Relaxed structures from a DFT study of an adatom of O on free-standing monolayer 1T-PtSe2

They can include metastable forms and reference structures, such as a clean host or a free molecule. Learned potentials proposed many of the starting structures, and made any amorphous part.

A slab (OPt25Se50, charge +2), relaxed in r2SCAN+rVV10:
76
Lattice="18.4222 0 0 -9.2111 15.9541 0 0 0 19" pbc="T T F"
Se 15.86 0.686 7.76
Se 12.763 1.034 8.37
Se 11.05 4.249 8.44
Se 14.817 4.203 8.443
Se 5.411 13.688 8.429
Se 9.162 13.964 8.426
Se 9.191 1.043 8.502
Se 1.906 1.124 8.524
Se 0.086 4.285 8.531
Se 3.74 4.274 8.532
Se 7.382 4.264 8.507
Se -1.816 7.45 8.522
Se 12.914 7.437 8.461
Se 5.536 7.458 8.516
Se 9.22 7.466 8.482
Se -3.686 10.645 8.506
Se 3.646 10.602 8.542
Se 7.362 10.658 8.477
Se 11.047 10.669 8.45
Se -5.519 13.867 8.485
Se 5.548 1.06 8.557
O 17.205 1.458 8.628
Se 1.842 7.445 8.563
Se -0.022 10.621 8.577
Se -1.842 13.816 8.558
Se 1.787 13.766 8.554
Pt 12.914 3.145 9.712
Pt 5.392 15.859 9.662
Pt 0.03 0.124 9.812
Pt -1.739 3.198 9.827
Pt 9.231 3.181 9.809
Pt 7.389 6.395 9.829
Pt 11.062 6.366 9.781
Pt 14.747 6.353 9.794
Pt 5.539 9.584 9.835
Pt 9.215 9.599 9.803
Pt 12.871 9.565 9.792
Pt -3.718 12.764 9.846
Pt 7.352 12.817 9.762
Pt 11.015 12.807 9.755
Pt 1.809 15.906 9.836
Pt 3.694 0.009 9.871
Pt 1.913 3.226 9.878
Pt 5.568 3.195 9.867
Pt 0.006 6.382 9.886
Pt 3.711 6.394 9.863
Pt -1.876 9.562 9.874
Pt 1.824 9.555 9.897
Pt -0.038 12.736 9.913
Pt 3.638 12.715 9.873
Pt -1.828 15.941 9.888
Se 14.769 2.036 10.982
Se 7.304 14.984 11.013
Se 11.092 2.108 11.107
Se 12.906 5.247 11.075
Se -1.873 5.255 11.129
Se 9.239 5.307 11.133
Se -3.737 8.466 11.14
Se 11.043 8.49 11.118
Se -5.608 11.703 11.115
Se 5.56 11.718 11.148
Se 9.188 11.749 11.095
Se -7.466 14.915 11.092
Se 3.729 2.135 11.213
Se 7.412 2.128 11.191
Se 0.078 2.189 11.228
Se 1.873 5.342 11.214
Se 5.564 5.328 11.181
Se -0.039 8.5 11.219
Se 3.709 8.517 11.194
Se 7.392 8.524 11.15
Se -1.911 11.682 11.214
Se 1.809 11.672 11.24
Se -3.701 14.875 11.194
Se -0.01 14.87 11.225
Se 3.64 14.856 11.205

A slab (OPt25Se50, charge +2), relaxed in r2SCAN+rVV10:
76
Lattice="18.4222 0 0 -9.2111 15.9541 0 0 0 19" pbc="T T F"
Se 5.497 1.055 7.531
Se 9.239 1.054 7.534
Se 7.368 4.232 7.504
Se 3.674 4.267 7.528
Se 11.061 4.266 7.532
Se 1.821 7.446 7.515
Se 5.515 7.435 7.482
Se 9.222 7.433 7.484
Se 12.915 7.443 7.52
Se -1.844 7.456 7.545
Se 7.368 10.623 7.49
Se -3.681 10.654 7.548
Se -0.005 10.655 7.547
Se 3.677 10.659 7.528
Se 11.059 10.657 7.528
Se 1.772 1.054 7.624
Se 12.963 1.055 7.631
Se -0.05 4.236 7.57
Se 14.785 4.232 7.579
Se -5.533 13.842 7.572
Se -1.843 13.836 7.558
Se 1.847 13.844 7.575
Se 5.507 13.891 7.593
Se 9.229 13.889 7.591
Se 16.58 1.039 7.691
Pt 1.868 3.221 8.81
Pt 5.508 3.211 8.823
Pt 9.226 3.211 8.825
Pt 12.864 3.221 8.819
Pt 3.68 6.38 8.826
Pt 7.368 6.377 8.803
Pt 11.056 6.378 8.83
Pt 5.522 9.563 8.826
Pt 9.214 9.562 8.827
Pt 7.368 12.742 8.836
Pt 3.667 0.003 8.899
Pt 7.367 0.014 8.859
Pt 11.068 0.004 8.903
Pt -3.678 6.388 8.869
Pt -0.007 6.39 8.865
Pt -5.525 9.576 8.852
Pt -1.843 9.584 8.871
Pt 1.839 9.577 8.851
Pt -7.367 12.765 8.889
Pt -3.684 12.772 8.883
Pt -0.002 12.773 8.884
Pt 3.681 12.767 8.891
Pt -1.839 3.19 8.988
Pt 5.554 15.946 9.059
Pt 9.183 15.944 9.056
Se 7.367 2.167 10.148
Se 7.368 8.488 10.135
Se 3.642 2.155 10.189
Se 11.089 2.155 10.195
Se 1.833 5.306 10.178
Se 5.531 5.337 10.162
Se 9.203 5.336 10.164
Se 12.903 5.307 10.185
Se -1.84 5.361 10.24
Se -3.691 8.512 10.186
Se 0.006 8.513 10.185
Se 3.687 8.493 10.153
Se 11.049 8.492 10.156
Se -5.528 11.686 10.197
Se -1.843 11.704 10.205
Se 1.842 11.686 10.198
Se 5.539 11.668 10.165
Se 9.198 11.667 10.164
Se -3.678 14.913 10.198
Se -0.01 14.913 10.2
Se 7.369 14.743 10.282
Se -7.337 14.86 10.281
Se 3.652 14.862 10.285
Se -0.318 1.955 10.585
Se 15.066 1.959 10.586
O 16.584 1.482 11.518

A slab (OPt25Se50, charge +2), relaxed in r2SCAN+rVV10:
76
Lattice="18.4222 0 0 -9.2111 15.9541 0 0 0 19" pbc="T T F"
Se 7.382 10.621 7.845
Se 11.045 10.621 7.845
Se 7.352 4.201 7.945
Se 11.074 4.201 7.946
Se 5.543 7.417 7.872
Se 9.213 7.393 7.875
Se 12.883 7.416 7.872
Se -1.839 7.462 7.908
Se 1.843 7.463 7.908
Se -3.69 10.651 7.884
Se 0.002 10.662 7.907
Se 3.694 10.651 7.884
Se -1.846 13.841 7.934
Se 1.85 13.841 7.934
Se 9.213 1.049 7.954
Se 5.479 1.051 8
Se 12.947 1.051 8
Se 3.675 4.221 7.959
Se 14.752 4.22 7.959
Se 0.002 4.291 8.023
Se -5.534 13.862 7.957
Se 5.538 13.862 7.957
Se 9.213 13.879 7.96
Se 1.747 1.078 8.189
Se 16.679 1.078 8.189
Pt 3.697 6.393 9.229
Pt 7.371 6.351 9.231
Pt 11.056 6.351 9.23
Pt 14.73 6.392 9.229
Pt 9.213 9.535 9.181
Pt -1.849 9.597 9.227
Pt 1.853 9.597 9.228
Pt 5.539 9.556 9.191
Pt 12.887 9.556 9.19
Pt 7.366 12.716 9.233
Pt 11.061 12.716 9.233
Pt 5.504 3.174 9.313
Pt 9.213 3.168 9.282
Pt 12.922 3.174 9.313
Pt 0.002 6.448 9.283
Pt -3.687 12.761 9.25
Pt 0.002 12.776 9.256
Pt 3.691 12.761 9.251
Pt -1.849 15.951 9.285
Pt 1.853 15.951 9.285
Pt -1.817 3.258 9.415
Pt 1.821 3.259 9.415
Pt -5.545 15.937 9.372
Pt 5.549 15.936 9.371
Pt 9.213 15.784 9.499
Se -3.698 8.522 10.541
Se 3.702 8.523 10.541
Se 7.374 8.49 10.528
Se 11.052 8.489 10.527
Se 9.213 11.63 10.539
Se -5.526 11.651 10.55
Se 5.53 11.651 10.55
Se 7.367 2.119 10.626
Se 11.058 2.118 10.626
Se 5.521 5.332 10.588
Se 9.213 5.31 10.582
Se 12.905 5.332 10.588
Se -1.867 5.442 10.64
Se 1.871 5.443 10.64
Se 0.002 8.576 10.577
Se -1.844 11.702 10.574
Se 1.847 11.702 10.574
Se -3.667 14.858 10.627
Se 0.002 14.889 10.602
Se 3.671 14.858 10.627
Se 3.678 2.129 10.702
Se 14.748 2.129 10.701
Se -7.312 14.726 10.705
Se 7.316 14.726 10.705
Se 0.002 2.743 10.996
O 0.003 1.033 11.155

A slab (OPt25Se50, charge +2, net moment 2 μB), relaxed in r2SCAN+rVV10:
76
Lattice="18.4222 0 0 -9.2111 15.9541 0 0 0 19" pbc="T T F"
Se 1.828 1.043 7.437
Se 5.505 1.042 7.443
Se 9.188 1.037 7.437
Se 12.871 1.041 7.441
Se 16.547 1.043 7.435
Se -0.024 4.25 7.437
Se 7.35 4.237 7.416
Se 11.027 4.236 7.415
Se 3.694 4.259 7.417
Se 14.682 4.258 7.416
Se -1.859 7.434 7.443
Se 1.814 7.435 7.443
Se 5.503 7.435 7.416
Se 9.189 7.431 7.402
Se 12.875 7.436 7.416
Se -3.697 10.627 7.438
Se -0.023 10.624 7.446
Se 3.652 10.627 7.437
Se 7.341 10.62 7.415
Se 11.036 10.621 7.416
Se -5.543 13.816 7.443
Se -1.863 13.811 7.446
Se 1.815 13.81 7.446
Se 5.496 13.814 7.441
Se 9.187 13.775 7.416
Pt 7.349 6.368 8.738
Pt 11.03 6.368 8.738
Pt 9.189 9.556 8.738
Pt 1.852 3.195 8.773
Pt 5.513 3.179 8.759
Pt 9.188 3.173 8.752
Pt 12.863 3.177 8.757
Pt 16.523 3.194 8.772
Pt -0.022 6.369 8.781
Pt 3.669 6.374 8.759
Pt 14.709 6.372 8.758
Pt -1.863 9.56 8.775
Pt 1.817 9.561 8.774
Pt 5.501 9.559 8.752
Pt 12.876 9.56 8.753
Pt -3.705 12.749 8.775
Pt -0.024 12.748 8.777
Pt 3.657 12.749 8.774
Pt 7.342 12.74 8.758
Pt 11.032 12.741 8.758
Pt -5.547 15.939 8.782
Pt -1.864 15.936 8.774
Pt 1.817 15.935 8.774
Pt 5.5 15.937 8.78
Pt 9.186 15.901 8.772
Se -0.021 2.113 9.966
Se 3.675 2.123 10.105
Se 7.349 2.117 10.091
Se 11.027 2.116 10.091
Se 14.701 2.121 10.104
Se -1.879 5.309 10.105
Se 1.835 5.31 10.105
Se 5.514 5.309 10.085
Se 9.189 5.307 10.072
Se 12.863 5.308 10.084
Se -3.713 8.493 10.091
Se -0.023 8.494 10.108
Se 3.667 8.494 10.091
Se 7.35 8.493 10.072
Se 11.027 8.492 10.072
Se -5.554 11.681 10.092
Se -1.867 11.684 10.107
Se 1.819 11.685 10.106
Se 5.505 11.68 10.091
Se 9.187 11.674 10.084
Se -7.394 14.861 10.105
Se -3.707 14.876 10.108
Se -0.023 14.876 10.106
Se 3.66 14.875 10.108
Se 7.346 14.86 10.104
O -0.025 2.111 11.598

A slab (OPt25Se50), relaxed in r2SCAN+rVV10:
76
Lattice="18.4222 0 0 -9.2111 15.9541 0 0 0 19" pbc="T T F"
Se 7.357 4.213 7.947
Se 11.065 4.213 7.948
Se 5.537 7.426 7.872
Se 9.211 7.408 7.875
Se 12.886 7.426 7.873
Se -1.84 7.456 7.903
Se 1.839 7.456 7.903
Se 7.374 10.624 7.855
Se 11.048 10.624 7.855
Se -3.685 10.655 7.89
Se 0 10.66 7.905
Se 3.685 10.655 7.89
Se -1.847 13.846 7.945
Se 1.846 13.846 7.945
Se 5.485 1.055 8.01
Se 9.211 1.056 7.969
Se 12.937 1.055 8.01
Se 3.684 4.218 7.953
Se 14.739 4.218 7.954
Se -0.001 4.278 8.009
Se -5.531 13.863 7.966
Se 5.531 13.863 7.966
Se 9.211 13.866 7.959
Se 1.751 1.062 8.179
Se 16.671 1.063 8.18
Pt 3.695 6.395 9.22
Pt 7.37 6.369 9.221
Pt 11.052 6.368 9.221
Pt 14.727 6.395 9.221
Pt 9.211 9.548 9.182
Pt -1.847 9.591 9.221
Pt 1.847 9.591 9.22
Pt 5.531 9.565 9.192
Pt 12.892 9.565 9.192
Pt 7.363 12.725 9.234
Pt 11.059 12.725 9.234
Pt 7.363 -0.001 9.295
Pt 11.059 -0.001 9.295
Pt 5.516 3.184 9.309
Pt 9.211 3.18 9.283
Pt 12.907 3.184 9.31
Pt 0 6.434 9.268
Pt -3.687 12.765 9.255
Pt 0 12.772 9.255
Pt 3.687 12.765 9.255
Pt -1.826 3.254 9.392
Pt 1.826 3.254 9.39
Pt -5.545 15.944 9.371
Pt 5.545 15.944 9.371
Pt 9.211 15.792 9.483
Se -3.697 8.524 10.53
Se 3.697 8.524 10.529
Se 7.371 8.504 10.517
Se 11.051 8.504 10.517
Se 9.211 11.646 10.533
Se -5.529 11.661 10.546
Se 5.528 11.661 10.546
Se 7.37 2.127 10.625
Se 11.052 2.127 10.625
Se 5.526 5.346 10.572
Se 9.211 5.329 10.569
Se 12.896 5.346 10.573
Se -1.872 5.437 10.617
Se 1.872 5.437 10.616
Se 0 8.563 10.561
Se -1.845 11.697 10.565
Se 1.845 11.697 10.565
Se -3.669 14.864 10.626
Se 0 14.885 10.603
Se 3.669 14.864 10.626
Se 3.681 2.145 10.686
Se 14.741 2.144 10.687
Se -7.314 14.742 10.696
Se 7.314 14.741 10.696
Se 0.001 2.746 10.951
O 0.002 1.032 11.145

A slab (OPt25Se50), relaxed in r2SCAN+rVV10:
76
Lattice="18.4222 0 0 -9.2111 15.9541 0 0 0 19" pbc="T T F"
Se 1.883 1.087 7.416
Se 5.536 1.064 7.433
Se 9.209 1.064 7.434
Se 12.862 1.085 7.419
Se 16.582 1.076 7.43
Se 0.002 4.259 7.443
Se 3.691 4.261 7.433
Se 7.372 4.255 7.428
Se 11.054 4.26 7.434
Se 14.742 4.259 7.443
Se -1.839 7.448 7.447
Se 1.843 7.448 7.445
Se 5.527 7.441 7.433
Se 9.217 7.441 7.432
Se 12.901 7.448 7.444
Se -3.68 10.636 7.447
Se 0.002 10.637 7.447
Se 3.684 10.636 7.443
Se 7.372 10.594 7.417
Se 11.06 10.636 7.442
Se -5.521 13.825 7.442
Se -1.839 13.825 7.445
Se 1.843 13.826 7.444
Se 5.52 13.822 7.431
Se 9.224 13.821 7.428
Pt 0.029 0.015 8.753
Pt 3.696 0.004 8.758
Pt 7.372 0.001 8.764
Pt 11.048 0.004 8.761
Pt 14.716 0.015 8.757
Pt -1.839 3.195 8.77
Pt 1.852 3.198 8.759
Pt 5.532 3.193 8.755
Pt 9.212 3.193 8.756
Pt 12.892 3.198 8.76
Pt -3.681 6.384 8.77
Pt 0.003 6.384 8.77
Pt 3.687 6.383 8.763
Pt 7.372 6.38 8.755
Pt 11.057 6.383 8.763
Pt -5.523 9.573 8.77
Pt -1.839 9.574 8.773
Pt 1.845 9.573 8.771
Pt 5.528 9.564 8.759
Pt 9.216 9.564 8.758
Pt 7.372 12.734 8.755
Pt -7.364 12.763 8.769
Pt -3.681 12.764 8.77
Pt 0.002 12.764 8.771
Pt 3.685 12.763 8.771
Se 7.374 14.89 9.944
Se 0.015 2.13 10.085
Se 3.694 2.132 10.082
Se 7.372 2.13 10.083
Se 11.05 2.132 10.085
Se 14.73 2.131 10.087
Se -1.839 5.318 10.095
Se 1.846 5.318 10.091
Se 5.532 5.318 10.082
Se 9.212 5.318 10.082
Se 12.898 5.319 10.092
Se -3.682 8.51 10.096
Se 0.004 8.51 10.097
Se 3.689 8.509 10.092
Se 7.372 8.503 10.083
Se 11.055 8.51 10.091
Se -5.525 11.701 10.095
Se -1.84 11.701 10.097
Se 1.846 11.701 10.096
Se 5.534 11.689 10.086
Se 9.211 11.689 10.085
Se -7.358 14.9 10.084
Se -3.682 14.893 10.091
Se 0.003 14.893 10.093
Se 3.68 14.9 10.088
O 7.378 14.891 11.584

A slab (OPt25Se50, charge +1, net moment 1 μB), relaxed in r2SCAN+rVV10:
76
Lattice="18.4222 0 0 -9.2111 15.9541 0 0 0 19" pbc="T T F"
Se 7.356 4.211 7.945
Se 11.066 4.211 7.945
Se 5.542 7.427 7.872
Se 9.212 7.406 7.874
Se 12.883 7.426 7.874
Se -1.841 7.459 7.907
Se 1.842 7.459 7.905
Se 7.378 10.626 7.854
Se 11.046 10.625 7.854
Se -3.688 10.654 7.893
Se 0 10.66 7.91
Se 3.69 10.654 7.892
Se -1.847 13.842 7.946
Se 1.848 13.842 7.945
Se 5.484 1.053 8.006
Se 9.212 1.052 7.965
Se 12.939 1.054 8.006
Se 3.684 4.223 7.951
Se 14.741 4.224 7.953
Se 0.001 4.285 8.009
Se -5.533 13.863 7.965
Se 5.535 13.864 7.965
Se 9.211 13.876 7.96
Se 1.75 1.07 8.179
Se 16.674 1.071 8.18
Pt 3.698 6.393 9.223
Pt 7.371 6.361 9.225
Pt 11.052 6.361 9.225
Pt 14.726 6.393 9.226
Pt 9.212 9.542 9.186
Pt -1.848 9.591 9.228
Pt 1.85 9.591 9.226
Pt 5.536 9.56 9.196
Pt 12.888 9.56 9.197
Pt 7.366 12.722 9.237
Pt 11.058 12.722 9.236
Pt 5.512 3.18 9.309
Pt 9.212 3.173 9.282
Pt 12.912 3.18 9.309
Pt 0.001 6.438 9.274
Pt -3.689 12.762 9.258
Pt 0.001 12.771 9.26
Pt 3.691 12.762 9.257
Pt -1.849 15.949 9.294
Pt 1.85 15.949 9.293
Pt -1.823 3.256 9.396
Pt 1.826 3.256 9.395
Pt -5.545 15.941 9.37
Pt 5.547 15.942 9.371
Pt 9.212 15.79 9.489
Se -3.699 8.519 10.538
Se 3.701 8.518 10.536
Se 7.373 8.493 10.525
Se 11.05 8.493 10.526
Se 9.212 11.637 10.541
Se 7.369 2.12 10.625
Se 11.055 2.12 10.625
Se 5.526 5.336 10.579
Se 9.212 5.316 10.574
Se 12.898 5.336 10.58
Se -1.87 5.436 10.626
Se 1.873 5.436 10.625
Se 0.002 8.563 10.57
Se -5.53 11.654 10.552
Se -1.845 11.695 10.573
Se 1.848 11.695 10.572
Se 5.532 11.654 10.551
Se -3.67 14.859 10.629
Se 0.001 14.882 10.606
Se 3.672 14.859 10.629
Se 3.68 2.137 10.69
Se 14.744 2.138 10.691
Se -7.314 14.736 10.701
Se 7.316 14.736 10.702
Se 0.001 2.747 10.966
O 0.003 1.037 11.146

A slab (OPt25Se50), relaxed in HSE06:
76
Lattice="18.4601 0 0 -9.23 15.9869 0 0 0 19" pbc="T T F"
Se 5.547 7.44 7.892
Se 9.23 7.424 7.892
Se 12.914 7.44 7.891
Se -1.841 7.468 7.922
Se 1.842 7.468 7.923
Se 7.389 10.645 7.875
Se 11.072 10.645 7.875
Se -3.692 10.675 7.909
Se 0 10.68 7.923
Se 3.693 10.675 7.91
Se 5.498 1.056 8.027
Se 9.23 1.057 7.985
Se 12.963 1.055 8.027
Se 3.69 4.226 7.973
Se 7.373 4.222 7.963
Se 11.088 4.222 7.963
Se 14.771 4.225 7.972
Se 0 4.282 8.029
Se -5.543 13.89 7.986
Se -1.85 13.872 7.963
Se 1.851 13.872 7.963
Se 5.543 13.89 7.986
Se 9.23 13.895 7.98
Se 1.757 1.063 8.198
Se 16.703 1.063 8.198
Pt 3.702 6.406 9.218
Pt 7.385 6.381 9.217
Pt 11.076 6.381 9.216
Pt 14.759 6.406 9.218
Pt -1.85 9.608 9.217
Pt 1.85 9.608 9.217
Pt 5.542 9.583 9.189
Pt 9.23 9.568 9.18
Pt 12.919 9.583 9.189
Pt 7.379 12.752 9.232
Pt 11.082 12.752 9.232
Pt 5.528 3.19 9.303
Pt 9.23 3.186 9.277
Pt 12.932 3.19 9.303
Pt 0 6.443 9.265
Pt -3.694 12.79 9.251
Pt 0 12.797 9.251
Pt 3.695 12.79 9.252
Pt -1.851 15.985 9.29
Pt 1.852 15.985 9.29
Pt -1.832 3.26 9.388
Pt 1.832 3.26 9.388
Pt -5.555 15.976 9.368
Pt 5.555 15.976 9.369
Pt 9.23 15.828 9.488
Se 9.231 5.339 10.54
Se 5.539 5.355 10.546
Se 12.922 5.355 10.545
Se -3.703 8.539 10.505
Se 3.704 8.539 10.505
Se 7.387 8.521 10.492
Se 11.074 8.521 10.491
Se 0 8.577 10.536
Se -5.54 11.684 10.52
Se -1.848 11.719 10.539
Se 1.849 11.719 10.539
Se 5.54 11.684 10.521
Se 9.23 11.669 10.509
Se 7.387 2.131 10.597
Se 11.074 2.131 10.597
Se -1.874 5.442 10.592
Se 1.874 5.442 10.593
Se -3.675 14.893 10.6
Se 0 14.913 10.576
Se 3.676 14.893 10.601
Se 3.693 2.148 10.659
Se 14.768 2.149 10.66
Se -7.331 14.773 10.671
Se 7.332 14.774 10.671
Se 0 2.749 10.931
O 0 1.047 11.125

A slab (OPt25Se50, charge -1, net moment 1 μB), relaxed in r2SCAN+rVV10:
76
Lattice="18.4222 0 0 -9.2111 15.9541 0 0 0 19" pbc="T T F"
Se 1.918 1.107 7.358
Se 5.545 1.066 7.398
Se 9.198 1.066 7.398
Se 12.823 1.108 7.357
Se -0.001 4.253 7.423
Se 3.696 4.268 7.398
Se 7.371 4.255 7.395
Se 11.047 4.268 7.397
Se 14.744 4.253 7.423
Se -1.839 7.445 7.413
Se 1.845 7.446 7.413
Se 5.522 7.432 7.398
Se 9.22 7.432 7.397
Se 12.899 7.446 7.413
Se -3.682 10.637 7.412
Se 0.004 10.638 7.413
Se 3.688 10.642 7.423
Se 7.371 10.552 7.357
Se 11.056 10.641 7.422
Se -5.527 13.826 7.422
Se -1.839 13.828 7.413
Se 1.849 13.826 7.423
Se 16.581 1.059 7.46
Se 5.535 13.832 7.461
Se 9.21 13.829 7.457
Pt 3.697 0.004 8.73
Pt 7.371 0.001 8.734
Pt 11.046 0.004 8.732
Pt 1.853 3.199 8.731
Pt 5.531 3.193 8.722
Pt 9.213 3.193 8.721
Pt 12.89 3.199 8.731
Pt -3.681 6.383 8.74
Pt 0.002 6.383 8.74
Pt 3.687 6.382 8.734
Pt 7.372 6.381 8.721
Pt 11.056 6.383 8.733
Pt -5.523 9.573 8.739
Pt -1.839 9.573 8.737
Pt 1.845 9.574 8.74
Pt 5.527 9.563 8.731
Pt 9.216 9.563 8.73
Pt -3.681 12.764 8.739
Pt 0.003 12.764 8.74
Pt 0.054 0.03 8.757
Pt 14.686 0.033 8.763
Pt -1.839 3.195 8.762
Pt 7.373 12.703 8.76
Pt -7.363 12.762 8.76
Pt 3.685 12.763 8.762
Se 3.693 2.131 10.048
Se 7.372 2.13 10.049
Se 11.05 2.132 10.048
Se 5.531 5.318 10.049
Se 9.212 5.318 10.048
Se 7.372 8.503 10.048
Se 7.377 14.891 9.996
Se 0.026 2.146 10.076
Se 14.717 2.15 10.079
Se -1.839 5.331 10.071
Se 1.845 5.326 10.067
Se 12.897 5.327 10.067
Se -3.679 8.511 10.063
Se 0 8.511 10.063
Se 3.682 8.506 10.067
Se 11.062 8.505 10.066
Se -5.514 11.695 10.071
Se -1.84 11.698 10.063
Se 1.835 11.695 10.071
Se 5.525 11.671 10.077
Se 9.221 11.671 10.076
Se -7.338 14.901 10.075
Se -3.675 14.888 10.067
Se -0.004 14.889 10.067
Se 3.657 14.902 10.078
O 7.404 14.888 11.643

A slab (OPt25Se50, charge -1, net moment 1 μB), relaxed in r2SCAN+rVV10:
76
Lattice="18.4222 0 0 -9.2111 15.9541 0 0 0 19" pbc="T T F"
Se 7.35 4.217 7.934
Se 11.075 4.218 7.933
Se 5.535 7.428 7.866
Se 9.211 7.412 7.861
Se 12.89 7.427 7.858
Se -1.851 7.465 7.886
Se 1.845 7.456 7.887
Se -3.684 10.643 7.875
Se 3.687 10.65 7.883
Se 7.374 10.628 7.855
Se 11.046 10.63 7.85
Se -0.002 10.666 7.902
Se -1.845 13.841 7.945
Se 1.844 13.845 7.947
Se 5.48 1.054 8.006
Se 9.216 1.057 7.966
Se 12.938 1.055 8.011
Se 3.682 4.215 7.958
Se 14.734 4.22 7.95
Se -0.013 4.289 7.973
Se -5.544 13.864 7.96
Se 5.537 13.861 7.969
Se 9.214 13.87 7.968
Se 1.754 1.06 8.193
Se 16.673 1.065 8.181
Pt -3.695 6.399 9.211
Pt 3.694 6.4 9.215
Pt 7.373 6.368 9.211
Pt 11.052 6.368 9.209
Pt 9.212 9.548 9.177
Pt -1.849 9.594 9.213
Pt 1.85 9.587 9.212
Pt 5.53 9.565 9.189
Pt 12.894 9.564 9.183
Pt 7.365 12.725 9.241
Pt 11.058 12.726 9.238
Pt -3.683 12.76 9.249
Pt 5.52 3.181 9.302
Pt 9.215 3.181 9.274
Pt 12.901 3.184 9.304
Pt 0.005 6.428 9.25
Pt -0.002 12.773 9.257
Pt 3.69 12.76 9.252
Pt -1.841 15.951 9.291
Pt 1.845 15.952 9.295
Pt -1.818 3.253 9.386
Pt 1.814 3.263 9.39
Pt -5.54 15.938 9.371
Pt 5.551 15.944 9.372
Pt 9.211 15.785 9.495
Se -3.696 8.529 10.523
Se 3.698 8.532 10.53
Se 7.376 8.5 10.511
Se 11.052 8.502 10.507
Se 0.002 8.555 10.549
Se 9.215 11.639 10.538
Se -5.52 11.659 10.539
Se 7.367 2.123 10.619
Se 11.058 2.121 10.626
Se 5.533 5.343 10.562
Se 9.212 5.326 10.556
Se 12.896 5.347 10.562
Se -1.865 5.44 10.599
Se 1.872 5.446 10.61
Se -1.839 11.689 10.573
Se 1.853 11.691 10.563
Se 5.522 11.655 10.552
Se -3.664 14.865 10.622
Se 0.007 14.875 10.613
Se 3.672 14.86 10.621
Se 3.704 2.131 10.685
Se 14.735 2.143 10.682
Se -7.301 14.737 10.705
Se 7.306 14.736 10.707
Se 0.001 2.75 10.947
O -0.001 1.033 11.15

A slab (OPt25Se50, charge -2), relaxed in r2SCAN+rVV10:
76
Lattice="18.4222 0 0 -9.2111 15.9541 0 0 0 19" pbc="T T F"
Se 1.938 1.115 7.315
Se 12.816 1.111 7.319
Se 7.374 10.529 7.315
Se 5.557 1.063 7.36
Se 9.193 1.062 7.361
Se -0.004 4.246 7.411
Se 14.752 4.245 7.412
Se 3.703 4.274 7.361
Se 7.374 4.252 7.362
Se 11.047 4.272 7.361
Se -1.836 7.44 7.392
Se 1.845 7.445 7.389
Se 5.52 7.421 7.361
Se 9.228 7.42 7.36
Se 12.904 7.444 7.388
Se -3.681 10.635 7.391
Se 0.008 10.635 7.392
Se 3.691 10.645 7.411
Se 11.057 10.645 7.41
Se -5.532 13.82 7.41
Se -1.836 13.822 7.388
Se 1.858 13.821 7.412
Se 16.585 1.05 7.493
Se 5.542 13.831 7.493
Se 9.205 13.831 7.491
Pt 3.697 0.001 8.708
Pt 11.052 0.001 8.71
Pt 1.854 3.194 8.709
Pt 5.529 3.187 8.686
Pt 9.22 3.187 8.686
Pt 12.895 3.194 8.711
Pt -3.679 6.38 8.72
Pt 0.005 6.38 8.721
Pt 3.691 6.379 8.706
Pt 7.374 6.383 8.686
Pt 11.059 6.379 8.705
Pt -5.521 9.571 8.719
Pt -1.837 9.57 8.715
Pt 1.848 9.571 8.72
Pt 5.531 9.562 8.709
Pt 9.218 9.562 8.708
Pt -3.679 12.761 8.719
Pt 0.006 12.761 8.72
Pt -1.836 15.952 8.704
Pt 0.082 0.042 8.77
Pt 14.668 0.041 8.774
Pt -1.836 3.195 8.763
Pt 7.374 12.673 8.77
Pt -7.359 12.758 8.761
Pt 3.685 12.758 8.763
Se 3.695 2.127 10.016
Se 7.375 2.127 10.011
Se 11.054 2.128 10.018
Se 1.853 5.33 10.047
Se 5.535 5.314 10.012
Se 9.215 5.315 10.011
Se 12.896 5.33 10.047
Se -3.675 8.51 10.042
Se 0.001 8.51 10.043
Se 3.681 8.496 10.047
Se 7.375 8.501 10.016
Se 11.068 8.495 10.046
Se -1.837 11.693 10.041
Se -3.664 14.886 10.045
Se -0.009 14.886 10.047
Se 7.373 14.889 10.031
Se 0.036 2.156 10.079
Se 14.715 2.157 10.081
Se -1.837 5.342 10.061
Se -5.499 11.685 10.06
Se 1.825 11.685 10.061
Se 5.521 11.656 10.079
Se 9.228 11.657 10.077
Se -7.322 14.899 10.077
Se 3.648 14.897 10.081
O 7.373 14.888 11.685
